Relaxed point defects in TeSe3Zn4 (I-42m)

Each is one defect in a periodic cell, named by the atoms that it adds and removes. Nearby atoms may have rearranged, and its site needn't be the most stable one. Unless it was free, the lattice is the bulk crystal's, which may come from another functional.

Te in place of one Zn atom (Se18Te7Zn23, charge +1, atomic moments summing to 0.6 μB), relaxed in r2SCAN+rVV10:
48
Lattice="2.8769 -8.6306 -5.745 2.8769 8.6306 -5.745 8.6306 -2.8769 5.745" pbc="T T T"
Se 5.732 -2.872 -8.673
Se 8.795 -0.262 -8.442
Se 5.488 3.035 -8.425
Zn 4.283 -4.343 -7.38
Zn 7.042 -1.487 -7.168
Zn 4.261 1.284 -7.15
Se 5.942 -5.577 -6.035
Te 2.88 -8.614 -5.753
Te 8.682 -2.878 -5.74
Se 5.747 -0.018 -5.746
Se 11.537 -0.025 -5.706
Se 5.718 5.776 -5.722
Zn 12.861 -4.358 -4.284
Zn 4.371 -1.396 -4.278
Zn 7.151 1.354 -4.281
Zn 4.372 4.363 -4.266
Zn 7.179 -4.34 -4.242
Zn 10.137 -1.359 -4.234
Te 4.761 -6.747 -3.912
Se 8.615 -5.79 -2.892
Se 5.736 -2.895 -2.893
Se 11.478 -2.905 -2.878
Se 2.857 -0.028 -2.921
Se 8.625 -0.006 -2.878
Se 5.8 2.883 -2.927
Se 11.473 2.911 -2.855
Zn 4.325 1.428 -1.647
Zn 10.001 -9.996 -1.492
Zn 9.971 -4.272 -1.507
Zn 1.508 -1.489 -1.496
Zn 7.252 -1.515 -1.513
Zn 9.988 1.503 -1.5
Zn 7.278 4.232 -1.502
Zn 7.33 -7.279 -1.431
Zn 4.235 -4.182 -1.435
Te 5.752 -5.764 -0.035
Te 11.499 -5.772 -0.023
Se 8.613 -2.892 -0.033
Te 5.745 -0.001 -0.028
Te 11.457 0.002 0.025
Se 8.634 2.874 -0.009
Zn 4.331 -1.597 1.437
Zn 9.911 -7.173 1.46
Zn 7.258 -4.251 1.463
Zn 9.964 -1.531 1.473
Zn 7.251 1.51 1.453
Se 8.581 -0.029 2.824
Se 5.787 -2.906 2.878

Zn in place of one Se atom (Se17Te6Zn25, charge -2), relaxed in r2SCAN+rVV10:
48
Lattice="2.8769 -8.6306 -5.745 2.8769 8.6306 -5.745 8.6306 -2.8769 5.745" pbc="T T T"
Se 5.74 -2.903 -8.708
Zn 6.721 -0.833 -7.495
Zn 4.761 0.817 -7.477
Zn 4.357 -4.315 -7.261
Te 8.354 -2.621 -5.874
Se 5.768 -5.692 -5.803
Se 11.445 -0.014 -5.776
Te 3.168 2.615 -5.8
Te 14.326 -2.854 -5.688
Se 5.757 5.713 -5.696
Zn 5.753 -0.017 -5.412
Zn 4.411 -7.037 -4.309
Zn 12.789 -4.449 -4.275
Zn 7.093 -4.266 -4.286
Zn 10.011 -1.388 -4.318
Zn 4.262 -1.287 -4.248
Zn 7.238 1.261 -4.237
Zn 4.399 4.274 -4.226
Se 5.818 -8.562 -2.977
Se 11.401 -2.919 -2.977
Se 2.883 -5.762 -2.883
Se 8.618 -5.695 -2.939
Se 5.687 -2.907 -2.821
Se 11.523 2.84 -2.804
Se 5.838 2.89 -2.808
Se 8.635 5.76 -2.83
Se 2.766 -0.004 -2.729
Se 8.753 -0.018 -2.741
Zn 10.015 -9.962 -1.499
Zn 7.255 -7.189 -1.52
Zn 10.005 -4.258 -1.476
Zn 7.274 -1.554 -1.526
Zn 4.271 1.526 -1.515
Zn 4.273 -4.314 -1.435
Zn 1.464 -1.529 -1.376
Zn 7.135 4.374 -1.396
Zn 10.176 1.368 -1.347
Se 8.614 2.846 -0.067
Te 11.421 -5.811 0.029
Se 8.673 -2.852 0.029
Te 5.776 -0.017 -0.03
Te 5.845 -5.721 0.082
Zn 9.958 -7.322 1.493
Zn 7.322 -4.224 1.539
Zn 4.285 -1.521 1.476
Zn 10.096 -1.48 1.483
Zn 7.249 1.524 1.464
Se 8.644 0.018 2.83

Zn in place of one Se atom (Se17Te6Zn25, charge -4), relaxed in r2SCAN+rVV10:
48
Lattice="2.8769 -8.6306 -5.745 2.8769 8.6306 -5.745 8.6306 -2.8769 5.745" pbc="T T T"
Zn 5.127 2.035 -9.38
Se 8.602 -0.06 -8.682
Se 5.711 -2.84 -8.615
Zn 4.34 -4.361 -7.225
Zn 7.122 -1.342 -7.237
Zn 4.96 1.727 -7.034
Se 5.839 -5.739 -5.892
Te 8.679 -2.846 -5.757
Se 5.792 5.649 -5.787
Te 2.926 -8.554 -5.731
Te 2.861 2.822 -5.669
Se 5.816 -0.099 -5.583
Zn 7.094 -4.323 -4.304
Zn 12.856 -4.261 -4.268
Zn 10.268 -1.325 -4.294
Zn 7.274 1.372 -4.287
Zn 4.363 4.449 -4.274
Zn 4.408 -1.497 -4.197
Zn 4.638 -6.529 -3.782
Se 8.536 -5.792 -2.915
Se 2.865 -0.056 -2.863
Se 8.717 0.003 -2.855
Se 5.81 2.874 -2.916
Se 11.419 2.949 -2.859
Se 8.614 5.753 -2.878
Se 5.736 -2.98 -2.812
Se 11.482 -2.844 -2.823
Zn 3.445 -4.972 -2.189
Zn 9.951 -4.248 -1.599
Zn 7.271 -1.559 -1.597
Zn 4.303 1.484 -1.577
Zn 7.112 -7.309 -1.471
Zn 7.275 4.237 -1.494
Zn 9.928 -10.012 -1.432
Zn 1.468 -1.569 -1.39
Zn 10.075 1.499 -1.446
Te 5.61 -5.655 -0.133
Se 8.626 -8.505 -0.049
Te 11.446 -5.716 -0.036
Se 8.6 -2.908 -0.003
Te 5.746 -0.06 -0.036
Se 8.629 2.867 0.029
Zn 7.152 -4.322 1.425
Zn 4.154 -1.588 1.468
Zn 9.962 -1.544 1.518
Zn 7.196 1.488 1.474
Zn 10.273 -7.185 1.905
Se 8.576 -0.009 2.878

Zn in place of one Se atom (Se17Te6Zn25, charge -1, atomic moments summing to 0.6 μB), relaxed in r2SCAN+rVV10:
48
Lattice="2.8769 -8.6306 -5.745 2.8769 8.6306 -5.745 8.6306 -2.8769 5.745" pbc="T T T"
Se 5.709 -2.928 -8.769
Zn 6.683 -0.953 -7.596
Zn 4.769 0.903 -7.578
Zn 4.361 -4.309 -7.252
Te 8.36 -2.588 -5.872
Se 5.773 -5.669 -5.779
Te 3.149 2.585 -5.829
Te 14.344 -2.853 -5.725
Te 2.928 -2.798 -5.696
Se 5.743 5.715 -5.716
Te 8.595 2.792 -5.639
Zn 5.77 -0.01 -5.523
Zn 10.047 -1.333 -4.35
Zn 4.415 -7.042 -4.332
Zn 12.782 -4.435 -4.333
Zn 7.137 -4.267 -4.283
Zn 4.386 4.266 -4.282
Zn 4.465 -1.309 -4.044
Zn 7.072 1.26 -4.029
Se 5.779 -8.573 -2.974
Se 11.412 -2.902 -3.011
Se 2.887 -5.731 -2.941
Se 8.624 -5.696 -2.899
Se 11.52 2.835 -2.823
Se 5.768 2.932 -2.759
Se 8.62 5.761 -2.843
Se 5.76 -2.956 -2.732
Se 2.825 -0.002 -2.743
Se 8.717 -0.044 -2.739
Zn 10.027 -9.965 -1.527
Zn 7.229 -7.201 -1.517
Zn 10.024 -4.235 -1.475
Zn 4.249 1.527 -1.455
Zn 4.238 -4.345 -1.413
Zn 7.302 -1.557 -1.428
Zn 1.47 -1.528 -1.416
Zn 10.164 1.369 -1.378
Zn 7.155 4.397 -1.391
Se 8.623 -8.601 -0.052
Se 8.597 2.836 -0.085
Te 5.767 -0.01 0.008
Se 8.649 -2.921 0.077
Zn 10.006 -7.225 1.435
Zn 7.237 -4.301 1.533
Zn 4.255 -1.525 1.478
Zn 10.085 -1.514 1.481
Zn 7.25 1.531 1.486
Se 8.67 0.023 2.83

Zn in place of one Se atom (Se17Te6Zn25, charge -3, atomic moments summing to 0.6 μB), loosely relaxed in r2SCAN+rVV10:
48
Lattice="2.8769 -8.6306 -5.745 2.8769 8.6306 -5.745 8.6306 -2.8769 5.745" pbc="T T T"
Zn 5.2 2.06 -9.335
Se 8.625 -0.116 -8.714
Se 5.715 -2.844 -8.631
Zn 4.335 -4.336 -7.219
Zn 7.114 -1.355 -7.239
Zn 4.784 1.483 -7.107
Se 5.842 -5.7 -5.875
Te 8.684 -2.843 -5.762
Te 2.895 2.815 -5.702
Te 2.873 -8.448 -5.623
Se 5.809 -0.123 -5.566
Zn 7.105 -4.286 -4.285
Zn 10.241 -1.317 -4.291
Zn 7.241 1.367 -4.263
Zn 4.369 4.443 -4.288
Zn 12.824 -4.281 -4.246
Zn 4.395 -1.495 -4.152
Zn 4.778 -6.571 -3.779
Se 8.532 -5.786 -2.913
Se 5.799 2.892 -2.911
Se 5.732 -2.975 -2.784
Se 11.446 -2.859 -2.813
Se 2.852 -0.018 -2.848
Se 8.71 0.013 -2.849
Zn 3.585 -5.094 -2.166
Zn 9.917 -4.253 -1.567
Zn 7.263 -1.532 -1.575
Zn 4.293 1.515 -1.564
Zn 9.921 -9.965 -1.451
Zn 7.089 -7.302 -1.507
Zn 10.092 1.507 -1.457
Zn 7.282 4.242 -1.496
Zn 1.462 -1.464 -1.352
Se 8.586 -8.49 -0.06
Te 5.609 -5.682 -0.106
Se 2.881 -2.994 -0.117
Te 11.448 -5.693 -0.022
Se 8.593 -2.892 0.006
Te 5.744 -0.029 -0.036
Se 8.642 2.869 0.015
Zn 7.189 -4.324 1.44
Zn 4.199 -1.636 1.393
Zn 9.97 -1.522 1.504
Zn 7.205 1.51 1.474
Zn 10.203 -7.25 1.756
Se 8.607 -5.669 2.913
Se 5.755 -2.878 2.861
Se 8.589 0.013 2.872

Zn in place of one Te atom (Se18Te5Zn25, charge -2), relaxed in r2SCAN+rVV10:
48
Lattice="2.8769 -8.6306 -5.745 2.8769 8.6306 -5.745 8.6306 -2.8769 5.745" pbc="T T T"
Zn 5.814 -0.024 -11.023
Se 5.661 -2.821 -8.662
Se 8.772 -0.036 -8.495
Zn 4.414 -4.384 -7.259
Zn 7.118 -1.411 -7.291
Zn 4.402 1.394 -7.286
Se 5.762 -0.008 -5.781
Se 5.824 -5.708 -5.737
Te 2.874 -2.913 -5.712
Te 8.644 -2.864 -5.722
Zn 12.672 -4.114 -4.466
Zn 4.557 -7.319 -4.358
Zn 4.401 -1.38 -4.29
Zn 10.187 -1.327 -4.258
Zn 7.114 1.402 -4.3
Zn 4.321 4.515 -4.306
Zn 7.162 -4.387 -4.206
Se 2.951 0.09 -2.969
Se 5.718 2.933 -2.958
Se 2.971 -5.782 -2.876
Se 8.611 0.03 -2.905
Se 8.554 5.661 -2.944
Se 8.647 -5.794 -2.812
Se 5.742 -2.878 -2.85
Se 11.382 -2.857 -2.755
Zn 1.081 -0.782 -1.626
Zn 7.249 -1.479 -1.496
Zn 4.272 1.569 -1.517
Zn 9.989 1.573 -1.532
Zn 7.221 4.202 -1.491
Zn 7.451 -7.416 -1.353
Zn 9.959 -4.26 -1.39
Zn 4.096 -4.153 -1.443
Te 5.747 -5.785 -0.101
Se 2.665 -2.663 -0.097
Te 11.508 0.053 -0.062
Se 8.883 -8.848 0.009
Se 8.569 -2.861 0.043
Te 5.72 0.003 0.006
Se 8.538 2.804 0.009
Zn 10.008 -1.421 1.449
Zn 7.197 -4.346 1.46
Zn 4.164 -1.54 1.452
Zn 10.01 -7.331 1.559
Zn 7.272 1.414 1.566
Se 8.65 -5.724 2.862
Se 8.628 -0.081 2.953
Zn 7.557 -2.197 4.189

Zn in place of one Te atom (Se18Te5Zn25, charge -4), loosely relaxed in r2SCAN+rVV10:
48
Lattice="2.8769 -8.6306 -5.745 2.8769 8.6306 -5.745 8.6306 -2.8769 5.745" pbc="T T T"
Se 5.816 -2.892 -8.559
Zn 7.257 -1.364 -7.273
Zn 4.402 1.448 -7.256
Zn 4.481 -4.429 -7.235
Se 5.791 -0.012 -5.779
Se 5.77 5.691 -5.77
Se 5.693 -5.867 -5.719
Te 2.874 -2.926 -5.739
Te 8.678 -2.884 -5.716
Se 11.447 0.042 -5.728
Zn 3.552 -7.898 -5.055
Zn 7.087 -4.459 -4.355
Zn 4.388 -1.365 -4.296
Zn 7.14 1.373 -4.275
Zn 4.392 4.406 -4.25
Zn 13.439 -3.835 -4.154
Zn 10.181 -1.37 -4.219
Se 5.682 -8.6 -2.982
Se 2.895 -5.846 -2.989
Se 8.606 -5.781 -2.883
Se 5.743 -2.919 -2.907
Se 2.941 0.021 -2.915
Se 8.606 -0.017 -2.855
Se 5.799 2.891 -2.879
Se 11.47 -2.866 -2.779
Zn 7.193 -7.37 -1.567
Zn 4.133 -4.332 -1.578
Zn 9.977 -4.272 -1.464
Zn 7.209 -1.527 -1.481
Zn 4.245 1.572 -1.506
Zn 9.972 1.583 -1.494
Zn 7.358 4.261 -1.495
Zn 10.551 -9.813 -0.936
Zn 1.624 -0.967 -0.925
Zn 10.769 5.079 -0.776
Te 5.749 -5.757 -0.053
Se 8.583 -2.9 0.03
Te 5.681 -0.032 -0.002
Te 11.482 0.021 0.011
Se 8.65 2.913 0.045
Zn 7.253 1.51 1.4
Zn 9.988 -1.507 1.523
Zn 9.923 -7.287 1.586
Zn 7.18 -4.286 1.562
Zn 4.175 -1.592 1.563
Se 8.651 0.075 2.827
Se 8.631 -5.726 2.903
Se 5.772 -2.822 2.903

Zn in place of one Te atom (Se18Te5Zn25, charge -3, atomic moments summing to 0.5 μB), loosely relaxed in r2SCAN+rVV10:
48
Lattice="2.8769 -8.6306 -5.745 2.8769 8.6306 -5.745 8.6306 -2.8769 5.745" pbc="T T T"
Se 8.604 -0.065 -8.64
Se 5.762 -2.926 -8.539
Zn 4.376 1.427 -7.267
Zn 4.416 -4.447 -7.18
Zn 7.198 -1.436 -7.222
Se 5.778 -0.007 -5.786
Se 5.652 -5.888 -5.693
Te 8.649 -2.934 -5.691
Se 11.509 -0.013 -5.734
Zn 3.821 -8.1 -4.593
Zn 7.047 -4.48 -4.315
Zn 4.396 -1.381 -4.311
Zn 7.118 1.383 -4.278
Zn 4.367 4.434 -4.265
Zn 10.137 -1.36 -4.239
Zn 13.303 -3.921 -4.142
Se 2.871 -5.89 -3.033
Se 2.993 0.095 -2.967
Se 8.595 -5.789 -2.876
Se 5.734 -2.909 -2.899
Se 8.606 0.018 -2.858
Se 5.803 2.94 -2.894
Se 11.441 -2.867 -2.8
Zn 4.154 -4.369 -1.621
Zn 7.241 -7.365 -1.518
Zn 9.953 -4.272 -1.469
Zn 7.213 -1.508 -1.492
Zn 4.26 1.645 -1.511
Zn 9.978 1.613 -1.494
Zn 7.357 4.276 -1.492
Zn 10.123 -10.095 -1.416
Zn 1.955 -0.709 -0.85
Zn 11.115 5.232 -0.619
Te 5.749 -5.775 -0.066
Se 2.854 -2.959 -0.112
Te 11.469 -5.783 0.019
Se 8.577 -2.884 0.018
Te 5.704 0.024 -0.02
Te 11.479 0.034 -0.011
Se 8.704 2.991 0.068
Zn 4.15 -1.584 1.424
Zn 7.288 1.563 1.416
Zn 7.212 -4.304 1.53
Zn 9.97 -1.48 1.497
Zn 9.903 -7.244 1.612
Se 5.692 -2.833 2.777
Se 8.605 0.048 2.845
Se 8.629 -5.653 2.959
